Relaxed structures: P63mc AlN(0001)A on P63/mmc MoTe2(0001)

4 cells of AlN(0001)A on 3 of MoTe2(0001), with [2-1-10] along [1-100]; the film is strained by −1.0% and −1.0% in the plane and +0.6% along its normal. The learned potential PET-MAD placed the film on the substrate, for up to three pairs of terminations. DFT then relaxed up to 6 Å on each side of the interface, with the rest of the substrate held and the rest of the film rigid, and the same atoms of each slab alone.

The interface (36 Al, 12 Mo, 36 N and 24 Te atoms), relaxed in r2SCAN+rVV10:
108
Lattice="0 6.1415 0 -5.3187 -3.0708 0 0 0 61.44" pbc="T T F"
Te -3.551 -2.047 6.558
Te -1.778 1.024 6.558
Te -0.005 4.094 6.558
Mo -1.78 -1.023 8.348
Mo -3.553 2.048 8.348
Mo -0.007 2.048 8.348
Te -3.552 -2.047 10.142
Te -1.779 1.024 10.142
Te -0.006 4.094 10.142
Te -1.773 -1.024 13.62
Te -3.546 2.047 13.62
Te 0 2.047 13.62
Mo -3.546 -2.047 15.415
Mo -1.773 1.024 15.415
Mo 0 4.094 15.415
Te -1.773 -1.024 17.21
Te -3.546 2.047 17.21
Te 0 2.047 17.21
Te -3.546 -2.047 20.739
Te -1.773 1.024 20.739
Te 0 4.094 20.739
Mo -1.773 -1.024 22.535
Mo -3.546 2.047 22.535
Mo 0 2.047 22.535
Te -3.546 -2.047 24.33
Te -1.773 1.024 24.33
Te 0 4.094 24.33
Te -1.679 3.136 27.768
Te -3.453 0.067 27.853
Te -5.226 -3.008 28.111
Mo -5.3 -0.683 29.726
Mo -3.171 2.04 29.726
Mo -1.884 4.98 29.729
Te -5.22 -3.005 31.083
Te -3.456 0.064 31.639
Te -1.673 3.134 31.698
N -5.193 -2.995 33.118
Al -4.358 -1.566 34.324
Al -1.501 0.086 34.338
Al -4.366 1.73 34.33
Al -1.637 3.152 34.606
N -3.405 0.085 34.836
N -0.755 1.641 35.081
N -3.387 3.151 35.077
N -0.764 4.668 35.083
Al -3.406 0.084 36.83
Al -0.745 1.619 36.961
Al -3.409 3.155 36.959
Al -0.748 4.691 36.962
N -4.284 -1.438 37.517
N -1.648 0.085 37.517
N -4.286 1.606 37.517
N -1.635 3.154 37.546
Al -4.293 -1.451 39.426
Al -1.634 0.084 39.426
Al -4.293 1.619 39.426
Al -1.634 3.155 39.426
N -3.407 0.084 40.032
N -0.748 1.62 40.032
N -3.407 3.155 40.032
N -0.748 4.69 40.032
Al -3.406 0.084 41.927
Al -0.747 1.619 41.927
Al -3.406 3.154 41.927
Al -0.747 4.69 41.927
N -4.293 -1.452 42.532
N -1.633 0.083 42.532
N -4.293 1.619 42.532
N -1.633 3.154 42.532
Al -4.293 -1.451 44.427
Al -1.634 0.084 44.427
Al -4.293 1.619 44.427
Al -1.634 3.155 44.427
N -3.407 0.084 45.032
N -0.748 1.62 45.032
N -3.407 3.155 45.032
N -0.748 4.69 45.032
Al -3.406 0.084 46.927
Al -0.747 1.619 46.927
Al -3.406 3.154 46.927
Al -0.747 4.69 46.927
N -4.293 -1.452 47.532
N -1.633 0.083 47.532
N -4.293 1.619 47.532
N -1.633 3.154 47.532
Al -4.293 -1.451 49.427
Al -1.634 0.084 49.427
Al -4.293 1.619 49.427
Al -1.634 3.155 49.427
N -3.407 0.084 50.033
N -0.748 1.62 50.033
N -3.407 3.155 50.033
N -0.748 4.69 50.033
Al -3.421 0.06 51.928
Al -0.722 1.618 51.928
Al -3.422 3.176 51.928
Al -0.749 4.688 51.904
N -4.294 -1.452 52.491
N -1.623 0.062 52.517
N -4.318 1.618 52.518
N -1.623 3.173 52.52
Al -1.752 0.285 54.374
Al -4.056 1.615 54.373
Al -1.755 2.945 54.375
Al -4.294 -1.455 54.462
N -3.42 0.056 54.924
N -0.721 1.616 54.924
N -3.423 3.174 54.927

The strained slab of P63mc AlN(0001)A alone (36 Al and 36 N atoms), relaxed in r2SCAN+rVV10:
72
Lattice="0 6.1415 0 -5.3187 -3.0708 0 0 0 35.84" pbc="T T F"
N -5.17 -2.978 7.043
Al -4.389 -1.624 8.121
Al -1.414 0.093 8.121
Al -4.389 1.81 8.122
N -3.397 0.093 8.499
Al -1.625 3.164 8.79
N -0.747 1.643 8.994
N -3.381 3.164 8.994
N -0.747 4.685 8.994
Al -3.397 0.094 10.618
Al -0.725 1.607 10.852
Al -3.423 3.165 10.852
Al -0.725 4.722 10.852
N -4.268 -1.414 11.396
N -1.656 0.094 11.396
N -4.268 1.602 11.397
N -1.624 3.165 11.409
Al -4.283 -1.441 13.295
Al -1.623 0.095 13.295
Al -4.283 1.63 13.295
Al -1.623 3.165 13.295
N -3.397 0.095 13.901
N -0.737 1.63 13.901
N -3.397 3.165 13.901
N -0.737 4.701 13.901
Al -3.396 0.094 15.796
Al -0.737 1.629 15.796
Al -3.396 3.165 15.796
Al -0.737 4.7 15.796
N -4.282 -1.442 16.401
N -1.623 0.094 16.401
N -4.282 1.629 16.401
N -1.623 3.165 16.401
Al -4.283 -1.441 18.296
Al -1.623 0.095 18.296
Al -4.283 1.63 18.296
Al -1.623 3.165 18.296
N -3.397 0.095 18.901
N -0.737 1.63 18.901
N -3.397 3.165 18.901
N -0.737 4.701 18.901
Al -3.396 0.094 20.796
Al -0.737 1.629 20.796
Al -3.396 3.165 20.796
Al -0.737 4.7 20.796
N -4.282 -1.442 21.402
N -1.623 0.094 21.402
N -4.282 1.629 21.402
N -1.623 3.165 21.402
Al -4.283 -1.441 23.296
Al -1.623 0.095 23.296
Al -4.283 1.63 23.296
Al -1.623 3.165 23.296
N -3.397 0.095 23.902
N -0.737 1.63 23.902
N -3.397 3.165 23.902
N -0.737 4.701 23.902
Al -3.411 0.07 25.797
Al -0.711 1.629 25.797
Al -3.411 3.187 25.797
Al -0.739 4.699 25.773
N -4.284 -1.442 26.36
N -1.613 0.073 26.387
N -4.308 1.628 26.387
N -1.613 3.184 26.389
Al -1.742 0.296 28.243
Al -4.046 1.625 28.242
Al -1.745 2.956 28.244
Al -4.283 -1.444 28.331
N -3.41 0.066 28.793
N -0.711 1.627 28.794
N -3.413 3.184 28.796

The interface (36 Al, 12 Mo, 36 N and 24 Te atoms), relaxed in r2SCAN+rVV10:
108
Lattice="0 6.1415 0 -5.3187 -3.0708 0 0 0 64" pbc="T T F"
Te -3.551 -2.047 7.488
Te -1.778 1.024 7.488
Te -0.005 4.094 7.488
Mo -1.78 -1.023 9.277
Mo -3.553 2.048 9.277
Mo -0.007 2.048 9.277
Te -3.552 -2.047 11.071
Te -1.779 1.024 11.071
Te -0.006 4.094 11.071
Te -1.773 -1.024 14.549
Te -3.546 2.047 14.549
Te 0 2.047 14.549
Mo -3.546 -2.047 16.345
Mo -1.773 1.024 16.345
Mo 0 4.094 16.345
Te -1.773 -1.024 18.14
Te -3.546 2.047 18.14
Te 0 2.047 18.14
Te -3.546 -2.047 21.669
Te -1.773 1.024 21.669
Te 0 4.094 21.669
Mo -1.773 -1.024 23.464
Mo -3.546 2.047 23.464
Mo 0 2.047 23.464
Te -3.546 -2.047 25.259
Te -1.773 1.024 25.259
Te 0 4.094 25.259
Te -5.318 -1.042 28.728
Te -3.525 2.016 28.729
Te -1.751 5.111 28.728
Mo -5.305 1.004 30.525
Mo -3.531 4.076 30.495
Mo -1.758 1.004 30.551
Te -5.272 -1.046 32.308
Te -3.544 2.057 32.307
Te -1.777 5.073 32.309
Al -4.48 -0.547 35.274
Al -4.384 2.471 35.271
Al -1.724 4.11 35.276
N -3.561 0.936 35.6
N -0.902 2.574 35.601
N -3.529 4.06 35.583
N -0.809 5.593 35.601
Al -3.494 0.968 37.458
Al -0.905 2.501 37.457
Al -0.87 5.634 37.458
Al -3.53 4.059 37.557
N -4.43 -0.555 38.09
N -1.757 0.987 38.132
N -4.403 2.514 38.09
N -1.756 4.073 38.09
Al -4.42 -0.546 39.988
Al -1.756 0.987 39.998
Al -4.415 2.518 39.988
Al -1.752 4.061 39.988
N -3.529 0.987 40.603
N -0.87 2.523 40.603
N -3.529 4.058 40.603
N -0.87 5.594 40.603
Al -3.529 0.987 42.498
Al -0.869 2.522 42.498
Al -3.529 4.058 42.498
Al -0.869 5.593 42.498
N -4.415 -0.549 43.103
N -1.756 0.987 43.103
N -4.415 2.522 43.103
N -1.756 4.057 43.103
Al -4.415 -0.548 44.998
Al -1.756 0.987 44.998
Al -4.415 2.523 44.998
Al -1.756 4.058 44.998
N -3.529 0.987 45.604
N -0.87 2.523 45.604
N -3.529 4.058 45.604
N -0.87 5.594 45.604
Al -3.529 0.987 47.499
Al -0.869 2.522 47.499
Al -3.529 4.058 47.499
Al -0.869 5.593 47.499
N -4.415 -0.549 48.104
N -1.756 0.987 48.104
N -4.415 2.522 48.104
N -1.756 4.057 48.104
Al -4.415 -0.548 49.999
Al -1.756 0.987 49.999
Al -4.415 2.523 49.999
Al -1.756 4.058 49.999
N -3.529 0.987 50.605
N -0.87 2.523 50.605
N -3.529 4.058 50.605
N -0.87 5.594 50.605
Al -3.514 0.986 52.498
Al -0.878 2.507 52.498
Al -3.53 4.056 52.478
Al -0.879 5.606 52.499
N -4.421 -0.541 53.048
N -4.421 2.512 53.048
N -1.747 4.056 53.049
N -1.757 0.986 53.251
Al -4.368 -0.635 54.909
Al -4.367 2.602 54.909
Al -1.853 4.054 54.911
Al -1.756 0.984 55.276
N -3.531 4.055 55.447
N -3.65 0.983 55.68
N -0.81 2.622 55.681
N -0.81 5.485 55.679
Al -5.301 0.984 56.53

The strained slab of P63mc AlN(0001)A alone (36 Al and 36 N atoms), relaxed in r2SCAN+rVV10:
72
Lattice="0 6.1415 0 -5.3187 -3.0708 0 0 0 34.56" pbc="T T F"
Al -4.438 -0.513 6.695
Al -4.436 2.485 6.694
Al -1.712 4.055 6.696
N -3.528 4.057 6.927
N -3.546 0.986 6.951
N -0.862 2.534 6.951
N -0.861 5.578 6.951
Al -0.891 -0.511 8.802
Al -3.484 0.986 8.802
Al -0.891 2.482 8.801
Al -3.528 4.057 8.917
N -4.415 -0.548 9.436
N -4.415 2.52 9.436
N -1.754 4.056 9.436
N -1.756 0.986 9.491
Al -4.417 -0.545 11.337
Al -4.417 2.517 11.337
Al -1.75 4.057 11.336
Al -1.755 0.986 11.351
N -3.528 0.986 11.952
N -0.868 2.522 11.952
N -3.528 4.057 11.952
N -0.868 5.592 11.952
Al -3.527 0.985 13.847
Al -0.868 2.521 13.847
Al -3.527 4.056 13.847
Al -0.868 5.592 13.847
N -4.413 -0.55 14.452
N -1.754 0.985 14.452
N -4.413 2.521 14.452
N -1.754 4.056 14.452
Al -4.414 -0.549 16.347
Al -1.754 0.986 16.347
Al -4.414 2.521 16.347
Al -1.754 4.057 16.347
N -3.528 0.986 16.953
N -0.868 2.522 16.953
N -3.528 4.057 16.953
N -0.868 5.592 16.953
Al -3.527 0.985 18.847
Al -0.868 2.521 18.847
Al -3.527 4.056 18.847
Al -0.868 5.592 18.847
N -4.413 -0.55 19.453
N -1.754 0.985 19.453
N -4.413 2.521 19.453
N -1.754 4.056 19.453
Al -4.414 -0.549 21.348
Al -1.754 0.986 21.348
Al -4.414 2.521 21.348
Al -1.754 4.057 21.348
N -3.528 0.986 21.953
N -0.868 2.522 21.953
N -3.528 4.057 21.953
N -0.868 5.592 21.953
Al -3.512 0.984 23.846
Al -0.877 2.506 23.847
Al -3.528 4.055 23.827
Al -0.877 5.605 23.847
N -4.42 -0.542 24.396
N -4.42 2.511 24.396
N -1.745 4.055 24.397
N -1.755 0.985 24.6
Al -4.367 -0.636 26.257
Al -4.365 2.601 26.258
Al -1.852 4.053 26.26
Al -1.755 0.983 26.625
N -3.529 4.053 26.796
N -3.648 0.981 27.029
N -0.809 2.621 27.03
N -0.809 5.484 27.027
Al -5.3 0.982 27.879
